Relaxed structures: P-3m1 Ba5Nb4O15(0001) on R3m MoS2(0001)

1 cell of Ba5Nb4O15(0001) on 3 of MoS2(0001), with [2-1-10] along [10-10]; the film is strained by −4.9% and −4.9% in the plane and +4.6% along its normal. The learned potential PET-MAD placed the film on the substrate, for up to three pairs of terminations. DFT then relaxed up to 6 Å on each side of the interface, with the rest of the substrate held and the rest of the film rigid, and the same atoms of each slab alone.

The interface (10 Ba, 12 Mo, 8 Nb, 30 O and 24 S atoms), relaxed in r2SCAN+rVV10:
84
Lattice="0 5.5037 0 -4.7663 -2.7519 0 0 0 60.48" pbc="T T F"
S -3.18 -1.825 6.521
S -1.591 0.926 6.521
S -0.002 3.678 6.521
Mo -3.18 0.008 8.075
Mo -0.003 0.008 8.075
Mo -1.591 2.76 8.075
S -3.179 -1.824 9.629
S -1.591 0.927 9.629
S -0.002 3.679 9.629
S -3.178 0 12.664
S 0 0 12.664
S -1.589 2.752 12.664
Mo -1.589 -0.917 14.218
Mo -3.178 1.835 14.218
Mo 0 1.835 14.218
S -3.178 0 15.774
S 0 0 15.774
S -1.589 2.752 15.774
S -1.589 -0.917 18.867
S -3.178 1.835 18.867
S 0 1.835 18.867
Mo -3.178 -1.835 20.421
Mo -1.589 0.917 20.421
Mo 0 3.669 20.421
S -1.589 -0.917 21.976
S -3.178 1.835 21.976
S 0 1.835 21.976
S -1.591 0.905 25.096
S -3.18 3.659 25.096
S -0.001 3.658 25.096
Mo -1.591 2.741 26.646
Mo -3.18 -0.011 26.652
Mo -0.002 5.493 26.651
S -4.764 0.909 28.205
S -1.591 0.901 28.205
S -3.184 3.66 28.205
Ba -1.586 2.737 31.173
O -4.039 -1.333 31.561
O -1.6 -0.105 31.561
O -3.883 1.393 31.562
Nb -4.763 2.737 32.433
Ba -3.174 -0.015 33.736
O -0.801 1.351 33.968
O -3.178 2.752 33.968
O -0.776 4.109 33.968
Nb -1.586 2.737 35.037
O -4.761 -0.016 36.312
O -2.379 1.361 36.311
Ba -4.764 2.737 36.313
O -2.378 4.113 36.312
Nb -3.175 -0.015 37.591
O -3.975 -1.399 38.653
O -1.575 -0.018 38.654
O -3.971 1.371 38.654
Ba -1.587 2.738 38.868
Nb -4.764 2.738 40.17
O -0.815 1.367 41.055
O -3.158 2.754 41.053
O -0.783 4.09 41.055
Ba -3.176 -0.014 41.635
Ba -1.587 2.736 43.28
O -3.978 -1.366 43.862
O -1.602 -0.035 43.859
O -3.942 1.358 43.861
Nb -4.764 2.737 44.745
Ba -3.175 -0.015 46.047
O -0.788 1.352 46.262
O -3.183 2.739 46.262
O -0.783 4.12 46.261
Nb -1.586 2.737 47.324
O -4.761 -0.016 48.604
O -2.379 1.361 48.603
Ba -4.764 2.737 48.605
O -2.378 4.113 48.604
Nb -3.175 -0.014 49.883
O -3.976 -1.392 50.947
O -3.965 1.367 50.948
O -1.583 -0.022 50.95
Ba -1.587 2.738 51.199
Nb -4.764 2.737 52.485
O -0.824 1.355 53.364
O -3.16 2.767 53.355
O -0.765 4.085 53.362
Ba -3.176 -0.013 53.833

The strained slab of P-3m1 Ba5Nb4O15(0001) alone (10 Ba, 8 Nb and 30 O atoms), relaxed in r2SCAN+rVV10:
48
Lattice="0 5.5037 0 -4.7663 -2.7519 0 0 0 35.84" pbc="T T F"
Ba -1.583 2.736 6.618
O -4.056 -1.328 7.034
O -1.595 -0.125 7.034
O -3.868 1.404 7.034
Nb -4.762 2.736 7.91
Ba -3.173 -0.017 9.207
O -0.803 1.347 9.442
O -3.176 2.753 9.442
O -0.772 4.105 9.442
Nb -1.585 2.735 10.512
O -4.76 -0.019 11.787
O -2.378 1.358 11.786
Ba -4.763 2.734 11.788
O -2.377 4.11 11.787
Nb -3.174 -0.017 13.066
O -3.974 -1.402 14.128
O -1.573 -0.021 14.129
O -3.97 1.368 14.129
Ba -1.586 2.735 14.343
Nb -4.763 2.735 15.645
O -0.813 1.365 16.53
O -3.157 2.751 16.527
O -0.782 4.087 16.529
Ba -3.175 -0.016 17.11
Ba -1.585 2.733 18.755
O -3.977 -1.369 19.337
O -1.6 -0.038 19.334
O -3.941 1.355 19.336
Nb -4.763 2.734 20.22
Ba -3.174 -0.017 21.522
O -0.787 1.349 21.737
O -3.182 2.737 21.736
O -0.782 4.117 21.735
Nb -1.585 2.734 22.799
O -4.76 -0.019 24.079
O -2.378 1.358 24.078
Ba -4.763 2.734 24.08
O -2.377 4.11 24.079
Nb -3.174 -0.017 25.358
O -3.974 -1.394 26.422
O -1.581 -0.025 26.425
O -3.964 1.364 26.423
Ba -1.586 2.735 26.673
Nb -4.763 2.735 27.96
O -0.823 1.352 28.839
O -3.159 2.765 28.829
O -0.764 4.082 28.837
Ba -3.175 -0.016 29.308
